Relaxed structures from a DFT study of Al(C2H5)3 adsorbed on Al-terminated RuAl(100) precovered with 4.7 C2H5 per nm²

They can include metastable forms and reference structures, such as a clean host or a free molecule. Learned potentials proposed many of the starting structures, and made any amorphous part.

A slab (Al49C16H40Ru36), relaxed in rev-vdW-DF2 with the first 48 atoms held:
141
Lattice="10.7907 0 0 -4.1503 9.9606 0 0 0 30" pbc="T T F"
Al 0 0 6
Al 4.15 0.83 6
Al 8.3 1.66 6
Al 1.66 2.49 6
Al 5.81 3.32 6
Al -0.83 4.15 6
Al 3.32 4.98 6
Al 7.471 5.81 6
Al 0.83 6.64 6
Al 4.98 7.471 6
Al -1.66 8.3 6
Al 2.49 9.131 6
Ru 2.075 0.415 7.496
Ru 6.225 1.245 7.496
Ru -0.415 2.075 7.496
Ru 3.735 2.905 7.496
Ru 7.886 3.735 7.496
Ru 1.245 4.565 7.496
Ru 5.395 5.395 7.496
Ru -1.245 6.225 7.496
Ru 2.905 7.056 7.496
Ru 7.055 7.886 7.496
Ru 0.415 8.716 7.496
Ru 4.565 9.546 7.496
Al 0 0 8.993
Al 4.15 0.83 8.993
Al 8.3 1.66 8.993
Al 1.66 2.49 8.993
Al 5.81 3.32 8.993
Al -0.83 4.15 8.993
Al 3.32 4.98 8.993
Al 7.471 5.81 8.993
Al 0.83 6.64 8.993
Al 4.98 7.471 8.993
Al -1.66 8.3 8.993
Al 2.49 9.131 8.993
Ru 2.075 0.415 10.489
Ru 6.225 1.245 10.489
Ru -0.415 2.075 10.489
Ru 3.735 2.905 10.489
Ru 7.886 3.735 10.489
Ru 1.245 4.565 10.489
Ru 5.395 5.395 10.489
Ru -1.245 6.225 10.489
Ru 2.905 7.056 10.489
Ru 7.055 7.886 10.489
Ru 0.415 8.716 10.489
Ru 4.565 9.546 10.489
Al 4.141 0.82 11.994
Al 8.302 1.673 11.977
Al 1.653 2.5 11.995
Al 5.794 3.318 11.977
Al -0.828 4.135 11.976
Al 3.335 4.963 11.979
Al 7.478 5.815 11.984
Al 0.823 6.641 11.987
Al 4.967 7.471 11.97
Al -1.663 8.322 11.98
Al 2.501 9.13 11.97
Al -4.13 9.959 11.996
Ru 6.201 1.239 13.512
Ru -0.387 2.037 13.548
Ru 7.868 3.765 13.518
Ru 1.253 4.582 13.51
Ru 5.429 5.408 13.518
Ru -1.243 6.228 13.507
Ru 2.873 7.035 13.517
Ru 7.043 7.877 13.503
Ru 0.429 8.711 13.508
Ru 4.597 9.565 13.51
Ru 2.073 0.476 13.568
Ru 3.705 2.847 13.555
Al -0.827 4.137 14.746
Al -1.666 8.325 14.731
Al 8.29 1.682 14.773
Al 5.786 3.318 14.782
Al 3.351 4.96 14.77
Al 4.955 7.472 14.776
Al 2.517 9.127 14.767
Al 4.154 0.782 15.1
Al 1.628 2.55 15.094
Al 7.503 5.848 15.066
Al 0.798 6.638 15.058
Al -4.121 9.92 15.067
H 2.819 4.77 16.923
H 5.368 7.839 17.031
C 4.237 0.553 17.102
C 1.619 2.944 17.107
C 7.575 5.82 17.081
C 0.751 6.718 17.071
C 6.624 9.654 17.064
H 0.652 3.433 17.338
H 2.117 8.421 17.282
H -0.028 9.429 17.284
H 6.416 0.665 17.413
H 3.752 3.318 17.388
H 6.342 4.042 17.385
H 8.536 5.353 17.369
H -0.193 7.219 17.362
H -3.197 9.207 17.36
C 2.788 3.828 17.528
H 0.655 5.692 17.468
H 7.634 6.857 17.46
H 4.509 9.321 17.514
H -0.048 0.677 17.558
H 3.339 1.006 17.551
H 1.64 1.981 17.65
H 5.45 5.564 17.567
H 2.873 6.86 17.616
C 5.478 8.802 17.595
C 1.932 7.425 17.734
C 5.476 1.059 17.844
H 5.561 2.157 17.796
H 9.295 2.437 17.798
C 6.424 5.082 17.762
H 2.752 4.198 18.567
H 5.603 8.487 18.646
C 8.934 2.577 18.835
H 1.788 7.604 18.814
H 5.476 0.786 18.914
H 7.908 2.174 18.874
H 6.537 5 18.858
H 8.86 3.665 18.997
H -2.067 9.797 19.319
H 0.555 5.252 19.587
H 9.943 0.829 19.664
C 9.874 1.912 19.854
H 3.329 2.011 19.915
Al 0.873 2.733 20.091
C 2.339 0.118 20.353
H 2.998 5.242 20.398
C 2.474 1.642 20.511
C 0.868 4.68 20.48
H -0.882 9.543 20.611
H 9.412 1.995 20.859
H -2.608 9.674 20.997
C 2.138 5.303 21.085
H 0.025 4.816 21.188
H 2.006 6.369 21.336
H 2.752 1.883 21.556
H 2.442 4.788 22.01

A slab (Al49C16H40Ru36), relaxed in rev-vdW-DF2 with the first 48 atoms held:
141
Lattice="10.7907 0 0 -4.1503 9.9606 0 0 0 30" pbc="T T F"
Al 0 0 6
Al 4.15 0.83 6
Al 8.3 1.66 6
Al 1.66 2.49 6
Al 5.81 3.32 6
Al -0.83 4.15 6
Al 3.32 4.98 6
Al 7.471 5.81 6
Al 0.83 6.64 6
Al 4.98 7.471 6
Al -1.66 8.3 6
Al 2.49 9.131 6
Ru 2.075 0.415 7.496
Ru 6.225 1.245 7.496
Ru -0.415 2.075 7.496
Ru 3.735 2.905 7.496
Ru 7.886 3.735 7.496
Ru 1.245 4.565 7.496
Ru 5.395 5.395 7.496
Ru -1.245 6.225 7.496
Ru 2.905 7.056 7.496
Ru 7.055 7.886 7.496
Ru 0.415 8.716 7.496
Ru 4.565 9.546 7.496
Al 0 0 8.993
Al 4.15 0.83 8.993
Al 8.3 1.66 8.993
Al 1.66 2.49 8.993
Al 5.81 3.32 8.993
Al -0.83 4.15 8.993
Al 3.32 4.98 8.993
Al 7.471 5.81 8.993
Al 0.83 6.64 8.993
Al 4.98 7.471 8.993
Al -1.66 8.3 8.993
Al 2.49 9.131 8.993
Ru 2.075 0.415 10.489
Ru 6.225 1.245 10.489
Ru -0.415 2.075 10.489
Ru 3.735 2.905 10.489
Ru 7.886 3.735 10.489
Ru 1.245 4.565 10.489
Ru 5.395 5.395 10.489
Ru -1.245 6.225 10.489
Ru 2.905 7.056 10.489
Ru 7.055 7.886 10.489
Ru 0.415 8.716 10.489
Ru 4.565 9.546 10.489
Al 4.157 0.842 11.995
Al 8.291 1.633 12.002
Al 1.653 2.478 11.985
Al 5.796 3.294 11.966
Al -0.81 4.157 11.96
Al 3.328 4.975 11.976
Al 7.459 5.815 11.961
Al 0.819 6.647 11.976
Al 4.978 7.51 11.981
Al -1.654 8.32 11.989
Al 2.512 9.127 12.004
Al 6.631 9.947 11.997
Ru 2.125 0.432 13.543
Ru 6.208 1.218 13.546
Ru -0.414 2.078 13.497
Ru 3.679 2.907 13.537
Ru 7.885 3.772 13.471
Ru 1.308 4.552 13.511
Ru 5.393 5.384 13.465
Ru -1.3 6.24 13.499
Ru 2.904 7.027 13.508
Ru 7.096 7.85 13.511
Ru 0.394 8.749 13.534
Ru 4.55 9.575 13.76
Al 5.785 3.318 14.704
Al -0.797 4.186 14.715
Al 0.795 6.626 14.736
Al 5.023 7.403 14.735
Al -4.053 9.949 14.771
Al 8.289 1.797 14.869
Al 2.407 9.06 14.884
Al 1.611 2.472 15.037
Al -1.641 8.289 15.02
Al 4.117 0.856 15.119
Al 3.34 4.985 15.091
Al 7.431 5.79 15.088
H 8.422 2.731 16.68
Al 4.375 9.792 16.657
H -0.564 3.741 16.927
H 6.759 4.238 16.898
H 4.461 6.194 16.931
H 1.686 8.93 16.931
H 4.383 2.419 17.008
C 1.331 2.644 17.027
C 7.406 5.133 17.034
H 0.451 7.192 17.024
C -1.56 8.118 17.01
H -3.871 9.617 17.025
H 5.558 1.138 17.119
C 4.473 1.315 17.081
H 0.883 4.765 17.063
C 3.875 5.252 17.051
H 6.186 8.054 17.124
C 8.153 1.795 17.219
H 4.675 4.503 17.212
H 8.415 4.692 17.156
H 2.908 7.69 17.157
H 7.062 1.891 17.33
H -2.551 7.777 17.329
C 2.721 8.765 17.308
H 0.921 1.702 17.431
C 0.446 3.817 17.402
H -1.453 9.133 17.413
H 2.312 2.776 17.503
C 6.054 9.087 17.502
H -0.861 6.14 17.578
C -0.513 7.181 17.59
H 2.216 6.033 18.289
H 6.059 6.282 18.345
C 3.897 0.88 18.434
C 3.087 5.365 18.361
C 7.024 5.758 18.378
H 2.802 0.963 18.483
H 0.233 3.921 18.482
H 9.88 1.929 18.584
C 8.787 2 18.613
H -0.228 7.415 18.633
H 2.714 4.386 18.694
H 7.779 6.474 18.729
H 0.004 9.801 18.675
C 2.634 9.036 18.828
H 6.519 0.118 19.047
H 8.525 2.995 19.009
C 6.337 9.081 19.015
H 6.933 4.984 19.163
H 3.725 5.752 19.176
H -3.442 8.698 19.223
H 8.424 1.254 19.331
H 4.3 1.504 19.254
H 1.87 8.397 19.299
H 3.589 8.818 19.326
H 10.417 0.117 19.465
H 5.631 8.426 19.548

A slab (Al49C16H40Ru36), relaxed in rev-vdW-DF2 with the first 48 atoms held:
141
Lattice="10.7907 0 0 -4.1503 9.9606 0 0 0 30" pbc="T T F"
Al 0 0 6
Al 4.15 0.83 6
Al 8.3 1.66 6
Al 1.66 2.49 6
Al 5.81 3.32 6
Al -0.83 4.15 6
Al 3.32 4.98 6
Al 7.471 5.81 6
Al 0.83 6.64 6
Al 4.98 7.471 6
Al -1.66 8.3 6
Al 2.49 9.131 6
Ru 2.075 0.415 7.496
Ru 6.225 1.245 7.496
Ru -0.415 2.075 7.496
Ru 3.735 2.905 7.496
Ru 7.886 3.735 7.496
Ru 1.245 4.565 7.496
Ru 5.395 5.395 7.496
Ru -1.245 6.225 7.496
Ru 2.905 7.056 7.496
Ru 7.055 7.886 7.496
Ru 0.415 8.716 7.496
Ru 4.565 9.546 7.496
Al 0 0 8.993
Al 4.15 0.83 8.993
Al 8.3 1.66 8.993
Al 1.66 2.49 8.993
Al 5.81 3.32 8.993
Al -0.83 4.15 8.993
Al 3.32 4.98 8.993
Al 7.471 5.81 8.993
Al 0.83 6.64 8.993
Al 4.98 7.471 8.993
Al -1.66 8.3 8.993
Al 2.49 9.131 8.993
Ru 2.075 0.415 10.489
Ru 6.225 1.245 10.489
Ru -0.415 2.075 10.489
Ru 3.735 2.905 10.489
Ru 7.886 3.735 10.489
Ru 1.245 4.565 10.489
Ru 5.395 5.395 10.489
Ru -1.245 6.225 10.489
Ru 2.905 7.056 10.489
Ru 7.055 7.886 10.489
Ru 0.415 8.716 10.489
Ru 4.565 9.546 10.489
Al 0.002 0.011 11.971
Al 4.146 0.836 12
Al 8.286 1.659 11.971
Al 1.663 2.478 11.976
Al 5.824 3.305 11.977
Al -0.823 4.163 11.989
Al 3.309 4.985 11.989
Al 7.461 5.811 11.972
Al 0.825 6.657 11.986
Al 4.99 7.464 11.969
Al -1.637 8.295 11.997
Al 2.475 9.118 11.995
Ru 2.1 0.377 13.539
Ru 6.204 1.194 13.543
Ru -0.43 2.105 13.506
Ru 3.741 2.928 13.505
Ru 7.915 3.744 13.515
Ru 1.245 4.562 13.521
Ru 5.363 5.371 13.521
Ru -1.257 6.221 13.526
Ru 2.915 7.051 13.514
Ru 7.089 7.905 13.509
Ru 4.542 9.537 13.496
Ru 0.412 8.765 13.575
Al 0.826 6.658 14.748
Al 10.777 0.024 14.758
Al 8.281 1.654 14.77
Al 1.667 2.47 14.756
Al 5.837 3.295 14.778
Al 7.442 5.812 14.772
Al 5.005 7.468 14.759
Al 4.134 0.886 15.066
Al -0.812 4.172 15.071
Al 3.288 4.98 15.07
Al -1.633 8.277 15.081
Al 2.5 9.092 15.095
H 8.007 6.093 16.914
C 4.062 1.265 17.047
H 5.217 3.135 16.969
C -0.74 4.096 17.09
C 3.245 5.13 17.084
C -1.802 8.052 17.104
C 2.678 9.02 17.107
H 4.613 6.847 17.199
H 3.067 1.705 17.258
H 1.158 3.004 17.253
H 2.3 5.644 17.345
H 6.9 7.444 17.308
H 8.156 0.791 17.421
H 2.659 7.956 17.4
H 4.849 9.199 17.417
H 6.143 1.724 17.542
H -0.281 1.983 17.475
H 9.02 3.995 17.483
H 3.159 4.13 17.544
H -0.379 5.076 17.459
C -2.881 7.048 17.494
H -0.814 7.746 17.495
H -2.032 9.048 17.531
H 1.766 9.451 17.549
H 4.081 0.32 17.613
C 5.149 2.194 17.572
H 5.359 5.303 17.636
C 0.132 2.986 17.68
C 4.42 5.876 17.71
C 3.908 9.688 17.727
H 7.942 6.707 18.541
H 4.976 2.551 18.603
H 0.266 3.069 18.774
H 4.266 6.129 18.774
H 0.826 6.936 18.848
H 3.894 9.686 18.832
H 6.884 9.136 19.375
H 2.518 1.742 19.537
H 4.548 0.18 19.816
H -1.296 5.976 19.937
C 0.753 6.715 19.926
H 1.216 5.725 20.079
H 6.51 6.718 20.207
Al -1.585 8.545 20.279
C -0.703 6.772 20.42
H 1.389 7.456 20.437
C -3.555 8.793 20.368
C 3.705 0.185 20.531
C 2.99 1.545 20.512
H 3.671 2.389 20.72
C 6.377 7.608 20.841
H 5.299 7.843 20.84
H -3.734 9.662 21.028
H 2.187 1.591 21.265
H 4.19 0.036 21.518
H -0.728 6.515 21.499
H 6.639 7.305 21.867

A slab (Al49C16H40Ru36), relaxed in rev-vdW-DF2 with the first 48 atoms held:
141
Lattice="10.7907 0 0 -4.1503 9.9606 0 0 0 30" pbc="T T F"
Al 0 0 6
Al 4.15 0.83 6
Al 8.3 1.66 6
Al 1.66 2.49 6
Al 5.81 3.32 6
Al -0.83 4.15 6
Al 3.32 4.98 6
Al 7.471 5.81 6
Al 0.83 6.64 6
Al 4.98 7.471 6
Al -1.66 8.3 6
Al 2.49 9.131 6
Ru 2.075 0.415 7.496
Ru 6.225 1.245 7.496
Ru -0.415 2.075 7.496
Ru 3.735 2.905 7.496
Ru 7.886 3.735 7.496
Ru 1.245 4.565 7.496
Ru 5.395 5.395 7.496
Ru -1.245 6.225 7.496
Ru 2.905 7.056 7.496
Ru 7.055 7.886 7.496
Ru 0.415 8.716 7.496
Ru 4.565 9.546 7.496
Al 0 0 8.993
Al 4.15 0.83 8.993
Al 8.3 1.66 8.993
Al 1.66 2.49 8.993
Al 5.81 3.32 8.993
Al -0.83 4.15 8.993
Al 3.32 4.98 8.993
Al 7.471 5.81 8.993
Al 0.83 6.64 8.993
Al 4.98 7.471 8.993
Al -1.66 8.3 8.993
Al 2.49 9.131 8.993
Ru 2.075 0.415 10.489
Ru 6.225 1.245 10.489
Ru -0.415 2.075 10.489
Ru 3.735 2.905 10.489
Ru 7.886 3.735 10.489
Ru 1.245 4.565 10.489
Ru 5.395 5.395 10.489
Ru -1.245 6.225 10.489
Ru 2.905 7.056 10.489
Ru 7.055 7.886 10.489
Ru 0.415 8.716 10.489
Ru 4.565 9.546 10.489
Al 4.135 0.841 11.972
Al 8.297 1.65 11.998
Al 1.649 2.472 11.97
Al 5.832 3.321 11.959
Al -0.811 4.15 11.983
Al 3.326 4.968 11.969
Al 7.458 5.833 11.984
Al 0.802 6.647 11.967
Al 4.998 7.513 11.992
Al -1.674 8.278 12
Al 2.521 9.12 11.974
Al 6.625 9.948 12.022
Ru 2.108 0.378 13.541
Ru 6.198 1.227 13.482
Ru -0.441 2.089 13.521
Ru 3.735 2.91 13.484
Ru 7.941 3.809 13.531
Ru 1.265 4.575 13.486
Ru 5.389 5.395 13.481
Ru 2.91 7.004 13.48
Ru 0.382 8.751 13.48
Ru -1.298 6.174 13.553
Ru 7.099 7.874 13.586
Ru 4.572 9.578 13.752
Al 1.662 2.48 14.72
Al 5.821 3.327 14.696
Al 0.804 6.654 14.724
Al 2.407 9.068 14.736
Al 8.233 1.783 14.843
Al 4.991 7.403 14.771
Al 0.093 0.028 14.913
Al -1.592 8.259 15.045
Al 4.138 0.872 15.057
Al -0.731 4.171 15.097
Al 3.35 4.938 15.062
Al 7.412 5.81 15.133
Al 4.643 9.791 16.629
H 7.526 2.411 16.712
H 0.898 0.136 16.835
H 6.222 4.62 16.942
H 2.766 8.033 16.937
C 4.248 1.27 17.049
H 0.466 3.028 16.974
C -0.455 3.645 17.045
C 2.933 4.894 17.039
H 0.61 6.858 16.959
C -1.288 7.951 17.017
H 6.682 0.958 17.083
H 4.839 2.208 17.055
H 2.166 4.104 17.08
C 7.143 5.231 17.078
H 4.299 7.28 17.146
C 7.662 1.437 17.242
H 9.559 2.879 17.193
H 2.358 5.826 17.196
H -1.853 7.026 17.202
H 2.173 1.98 17.261
H 7.941 4.49 17.254
H 0.784 8.599 17.282
H 6.765 8.618 17.316
C 6.591 9.707 17.27
C 3.738 8.196 17.446
C 0.141 7.73 17.477
H 4.873 0.545 17.595
H -1.757 8.716 17.65
C 2.972 1.488 17.852
H 4.53 3.843 18.129
H 2.561 0.533 18.198
C 3.87 4.717 18.231
H 6.199 6.843 18.249
C -0.349 4.499 18.311
H 0.575 5.092 18.321
H -1.189 5.198 18.419
H 4.519 5.587 18.37
C 6.956 6.052 18.361
H 0.232 7.474 18.548
C -0.076 0.319 18.705
H -0.044 1.417 18.699
C 7.753 1.842 18.729
H 3.121 2.118 18.745
H 7.883 6.55 18.679
H 8.649 2.435 18.952
H 6.877 2.454 19.005
C 3.48 8.136 18.959
H -0.331 3.876 19.225
H 3.306 4.586 19.173
H 6.635 5.417 19.204
H 2.976 7.199 19.248
H 9.813 0.015 19.254
H 2.832 8.964 19.283
H -3.362 9.919 19.287
H 7.765 0.967 19.391
H 4.412 8.195 19.543

A slab (Al49C16H40Ru36), relaxed in rev-vdW-DF2 with the first 48 atoms held:
141
Lattice="10.7907 0 0 -4.1503 9.9606 0 0 0 30" pbc="T T F"
Al 0 0 6
Al 4.15 0.83 6
Al 8.3 1.66 6
Al 1.66 2.49 6
Al 5.81 3.32 6
Al -0.83 4.15 6
Al 3.32 4.98 6
Al 7.471 5.81 6
Al 0.83 6.64 6
Al 4.98 7.471 6
Al -1.66 8.3 6
Al 2.49 9.131 6
Ru 2.075 0.415 7.496
Ru 6.225 1.245 7.496
Ru -0.415 2.075 7.496
Ru 3.735 2.905 7.496
Ru 7.886 3.735 7.496
Ru 1.245 4.565 7.496
Ru 5.395 5.395 7.496
Ru -1.245 6.225 7.496
Ru 2.905 7.056 7.496
Ru 7.055 7.886 7.496
Ru 0.415 8.716 7.496
Ru 4.565 9.546 7.496
Al 0 0 8.993
Al 4.15 0.83 8.993
Al 8.3 1.66 8.993
Al 1.66 2.49 8.993
Al 5.81 3.32 8.993
Al -0.83 4.15 8.993
Al 3.32 4.98 8.993
Al 7.471 5.81 8.993
Al 0.83 6.64 8.993
Al 4.98 7.471 8.993
Al -1.66 8.3 8.993
Al 2.49 9.131 8.993
Ru 2.075 0.415 10.489
Ru 6.225 1.245 10.489
Ru -0.415 2.075 10.489
Ru 3.735 2.905 10.489
Ru 7.886 3.735 10.489
Ru 1.245 4.565 10.489
Ru 5.395 5.395 10.489
Ru -1.245 6.225 10.489
Ru 2.905 7.056 10.489
Ru 7.055 7.886 10.489
Ru 0.415 8.716 10.489
Ru 4.565 9.546 10.489
Al 4.141 0.819 11.995
Al 8.301 1.673 11.977
Al 1.653 2.499 11.996
Al 5.794 3.318 11.977
Al -0.828 4.135 11.976
Al 3.335 4.963 11.98
Al 7.478 5.815 11.984
Al 0.824 6.641 11.987
Al 4.967 7.471 11.97
Al -1.663 8.322 11.98
Al 2.501 9.129 11.97
Al -4.13 9.959 11.996
Ru 6.201 1.239 13.512
Ru -0.388 2.036 13.547
Ru 7.869 3.764 13.518
Ru 1.253 4.581 13.511
Ru 5.429 5.407 13.518
Ru -1.242 6.228 13.508
Ru 2.873 7.034 13.518
Ru 7.043 7.877 13.503
Ru 0.429 8.71 13.509
Ru 4.597 9.564 13.51
Ru 2.073 0.474 13.568
Ru 3.705 2.847 13.555
Al -0.826 4.136 14.746
Al -1.666 8.324 14.732
Al 8.29 1.681 14.773
Al 5.786 3.318 14.782
Al 3.351 4.959 14.771
Al 4.955 7.472 14.775
Al 2.517 9.126 14.767
Al 4.153 0.781 15.1
Al 1.628 2.547 15.093
Al 7.503 5.847 15.066
Al 0.799 6.637 15.062
Al -4.122 9.919 15.066
H 2.824 4.76 16.928
H 5.368 7.832 17.026
C 4.236 0.545 17.102
C 1.621 2.936 17.107
C 7.574 5.815 17.08
C 0.75 6.708 17.075
C 6.622 9.649 17.063
H 0.655 3.427 17.341
H 2.112 8.41 17.311
H -0.026 9.419 17.276
H 6.415 0.661 17.413
H 3.755 3.304 17.383
H 6.344 4.034 17.378
H 8.537 5.349 17.367
H -0.193 7.209 17.368
H -3.199 9.202 17.356
C 2.792 3.815 17.529
H 0.65 5.679 17.465
H 7.632 6.851 17.462
H 4.507 9.312 17.512
H -0.051 0.671 17.56
H 3.337 0.992 17.552
H 1.641 1.972 17.648
H 5.45 5.554 17.567
H 2.873 6.846 17.616
C 5.477 8.794 17.592
C 1.932 7.406 17.746
C 5.474 1.047 17.848
H 5.554 2.147 17.811
H 9.293 2.424 17.803
C 6.425 5.073 17.76
H 2.761 4.18 18.569
H 5.603 8.476 18.643
C 8.936 2.572 18.84
H 1.791 7.565 18.83
H 5.476 0.764 18.915
H 7.904 2.185 18.882
H 6.539 4.987 18.855
H 8.88 3.661 19
H -2.083 9.744 19.299
H 0.633 5.212 19.592
H 9.918 0.809 19.671
H 3.326 1.946 19.909
C 9.867 1.893 19.859
Al 0.877 2.689 20.098
C 2.324 0.057 20.335
C 2.468 1.578 20.503
C 0.904 4.635 20.495
H 3.055 5.119 20.47
H -0.901 9.474 20.591
H 9.406 1.985 20.865
H -2.626 9.613 20.976
C 2.177 5.22 21.13
H 0.048 4.796 21.18
H 2.076 6.294 21.361
H 2.749 1.811 21.549
H 2.434 4.71 22.071

A slab (Al49C16H40Ru36), relaxed in rev-vdW-DF2 with the first 48 atoms held:
141
Lattice="10.7907 0 0 -4.1503 9.9606 0 0 0 35" pbc="T T F"
Al 0 0 6
Al 4.15 0.83 6
Al 8.3 1.66 6
Al 1.66 2.49 6
Al 5.81 3.32 6
Al -0.83 4.15 6
Al 3.32 4.98 6
Al 7.471 5.81 6
Al 0.83 6.64 6
Al 4.98 7.471 6
Al -1.66 8.3 6
Al 2.49 9.131 6
Ru 2.075 0.415 7.496
Ru 6.225 1.245 7.496
Ru -0.415 2.075 7.496
Ru 3.735 2.905 7.496
Ru 7.886 3.735 7.496
Ru 1.245 4.565 7.496
Ru 5.395 5.395 7.496
Ru -1.245 6.225 7.496
Ru 2.905 7.056 7.496
Ru 7.055 7.886 7.496
Ru 0.415 8.716 7.496
Ru 4.565 9.546 7.496
Al 0 0 8.993
Al 4.15 0.83 8.993
Al 8.3 1.66 8.993
Al 1.66 2.49 8.993
Al 5.81 3.32 8.993
Al -0.83 4.15 8.993
Al 3.32 4.98 8.993
Al 7.471 5.81 8.993
Al 0.83 6.64 8.993
Al 4.98 7.471 8.993
Al -1.66 8.3 8.993
Al 2.49 9.131 8.993
Ru 2.075 0.415 10.489
Ru 6.225 1.245 10.489
Ru -0.415 2.075 10.489
Ru 3.735 2.905 10.489
Ru 7.886 3.735 10.489
Ru 1.245 4.565 10.489
Ru 5.395 5.395 10.489
Ru -1.245 6.225 10.489
Ru 2.905 7.056 10.489
Ru 7.055 7.886 10.489
Ru 0.415 8.716 10.489
Ru 4.565 9.546 10.489
Al 4.163 0.824 11.963
Al 8.296 1.664 11.987
Al 1.645 2.505 11.966
Al 5.813 3.347 11.982
Al -0.816 4.155 11.974
Al 3.344 4.99 12.002
Al 7.465 5.804 12.005
Al 0.841 6.644 11.997
Al 4.96 7.47 12.007
Al -1.683 8.294 11.974
Al 2.49 9.109 11.982
Al 6.645 9.94 11.97
Ru 2.08 0.423 13.501
Ru 6.253 1.255 13.518
Ru -0.443 2.059 13.502
Ru 3.728 2.908 13.482
Ru 7.898 3.743 13.517
Ru 1.284 4.617 13.539
Ru -1.24 6.229 13.511
Ru 0.402 8.693 13.507
Ru 4.564 9.553 13.507
Ru 5.4 5.46 13.6
Ru 2.913 7.001 13.585
Ru 7.008 7.828 13.557
Al 4.173 0.831 14.754
Al 1.634 2.51 14.75
Al 5.813 3.343 14.759
Al -0.799 4.157 14.754
Al -1.693 8.291 14.775
Al 2.486 9.113 14.751
Al 6.641 9.94 14.759
Al 8.297 1.676 15.072
Al 3.361 4.91 15.097
Al 7.504 5.783 15.094
Al 0.823 6.662 15.096
Al 4.923 7.508 15.151
H -1.742 7.66 17.022
H 4.058 8.953 17.02
C 8.281 1.86 17.087
H 5.554 3.732 17.062
C 3.466 4.445 17.072
C 7.816 5.838 17.096
C 0.85 6.797 17.112
C 4.873 8.206 17.072
H 5.78 8.851 17.089
H 4.341 2.429 17.197
H 7.618 2.715 17.317
H 8.6 5.088 17.32
H 1.879 8.727 17.321
H -0.646 2.991 17.375
H 2.481 4.045 17.383
H 7.786 0.98 17.538
C 4.559 3.469 17.5
H 1.701 6.191 17.457
H -0.045 6.297 17.525
H 0.119 8.85 17.453
H -0.463 1.245 17.6
H 3.595 5.38 17.635
H 6.919 5.49 17.636
C -2.546 7.197 17.645
H 7.413 7.913 17.665
C 0.978 8.203 17.704
C 9.632 2.089 17.768
C 4.754 7.487 18.418
H 5.438 6.632 18.514
H 4.739 3.454 18.589
H 3.732 7.11 18.575
H -2.113 7.153 18.66
H 1.076 8.203 18.804
H 9.548 2.227 18.86
H 4.967 8.17 19.26
H 2.75 1.652 20.764
H -1.551 9.269 21.703
H 1.31 1.513 21.781
C 2.411 1.473 21.798
H 4.035 0.126 22.314
C 2.932 0.132 22.361
H 2.756 2.33 22.399
H 7.333 7.5 22.646
H 6.261 8.898 22.738
C 6.677 8.065 23.325
H 5.835 7.403 23.586
Al -1.811 9.752 24.221
C -3.354 8.566 24.564
H -2.995 7.705 25.161
H 6.744 9.091 25.249
H 4.309 0.775 25.528
C 3.225 0.709 25.729
H 2.882 1.762 25.707
C 2.976 0.117 27.126
H -0.78 9.053 27.207
H 1.902 0.061 27.36
H 3.451 0.708 27.925

A slab (Al48C10H25Ru36), relaxed in rev-vdW-DF2 with the first 48 atoms held:
119
Lattice="10.7907 0 0 -4.1503 9.9606 0 0 0 30" pbc="T T F"
Al 0 0 6
Al 4.15 0.83 6
Al 8.3 1.66 6
Al 1.66 2.49 6
Al 5.81 3.32 6
Al -0.83 4.15 6
Al 3.32 4.98 6
Al 7.471 5.81 6
Al 0.83 6.64 6
Al 4.98 7.471 6
Al -1.66 8.3 6
Al 2.49 9.131 6
Ru 2.075 0.415 7.496
Ru 6.225 1.245 7.496
Ru -0.415 2.075 7.496
Ru 3.735 2.905 7.496
Ru 7.886 3.735 7.496
Ru 1.245 4.565 7.496
Ru 5.395 5.395 7.496
Ru -1.245 6.225 7.496
Ru 2.905 7.056 7.496
Ru 7.055 7.886 7.496
Ru 0.415 8.716 7.496
Ru 4.565 9.546 7.496
Al 0 0 8.993
Al 4.15 0.83 8.993
Al 8.3 1.66 8.993
Al 1.66 2.49 8.993
Al 5.81 3.32 8.993
Al -0.83 4.15 8.993
Al 3.32 4.98 8.993
Al 7.471 5.81 8.993
Al 0.83 6.64 8.993
Al 4.98 7.471 8.993
Al -1.66 8.3 8.993
Al 2.49 9.131 8.993
Ru 2.075 0.415 10.489
Ru 6.225 1.245 10.489
Ru -0.415 2.075 10.489
Ru 3.735 2.905 10.489
Ru 7.886 3.735 10.489
Ru 1.245 4.565 10.489
Ru 5.395 5.395 10.489
Ru -1.245 6.225 10.489
Ru 2.905 7.056 10.489
Ru 7.055 7.886 10.489
Ru 0.415 8.716 10.489
Ru 4.565 9.546 10.489
Al 4.138 0.818 11.996
Al 8.3 1.672 11.974
Al 1.657 2.498 11.996
Al 5.795 3.319 11.976
Al -0.828 4.136 11.974
Al 3.337 4.964 11.979
Al 7.477 5.819 11.987
Al 0.824 6.643 11.986
Al 4.969 7.47 11.971
Al -1.665 8.321 11.982
Al 2.5 9.128 11.97
Al -4.13 9.956 11.994
Ru 6.199 1.239 13.51
Ru -0.388 2.034 13.538
Ru 7.869 3.765 13.515
Ru 1.254 4.583 13.505
Ru 5.429 5.406 13.522
Ru -1.241 6.228 13.507
Ru 2.873 7.032 13.52
Ru 7.042 7.883 13.514
Ru 0.428 8.709 13.512
Ru 4.598 9.563 13.509
Ru 2.068 0.47 13.57
Ru 3.709 2.85 13.552
Al -0.822 4.133 14.74
Al -1.666 8.323 14.737
Al 8.29 1.681 14.764
Al 5.787 3.317 14.782
Al 3.349 4.957 14.777
Al 4.954 7.471 14.776
Al 2.517 9.127 14.763
Al 4.15 0.784 15.1
Al 1.636 2.545 15.085
Al 7.507 5.847 15.063
Al 0.796 6.633 15.065
Al -4.128 9.929 15.084
H 2.794 4.746 16.983
H 5.468 7.792 17.037
C 4.242 0.563 17.107
C 1.568 2.919 17.076
C 7.609 5.801 17.078
C 0.749 6.723 17.081
C 6.53 9.726 17.093
H 0.588 3.395 17.285
H -2.21 5.341 17.345
H 2.116 8.426 17.265
H -0.012 9.438 17.289
H 6.423 0.697 17.4
H 6.409 4.005 17.386
H -0.189 7.239 17.364
H 4.434 9.191 17.418
H -0.283 0.76 17.541
H 3.667 3.302 17.55
H 0.647 5.705 17.498
H 7.664 6.836 17.464
H -3.274 9.397 17.471
H 3.341 1.012 17.554
H 1.558 1.977 17.646
C 2.692 3.81 17.59
H 5.495 5.507 17.594
H 2.877 6.867 17.595
C 5.441 8.773 17.576
C 1.939 7.432 17.724
C 5.483 1.082 17.838
H 5.552 2.181 17.788
C 6.48 5.042 17.772
H 2.543 4.177 18.621
H 5.523 8.5 18.643
H 1.811 7.62 18.805
H 5.496 0.81 18.908
H 6.61 4.955 18.865
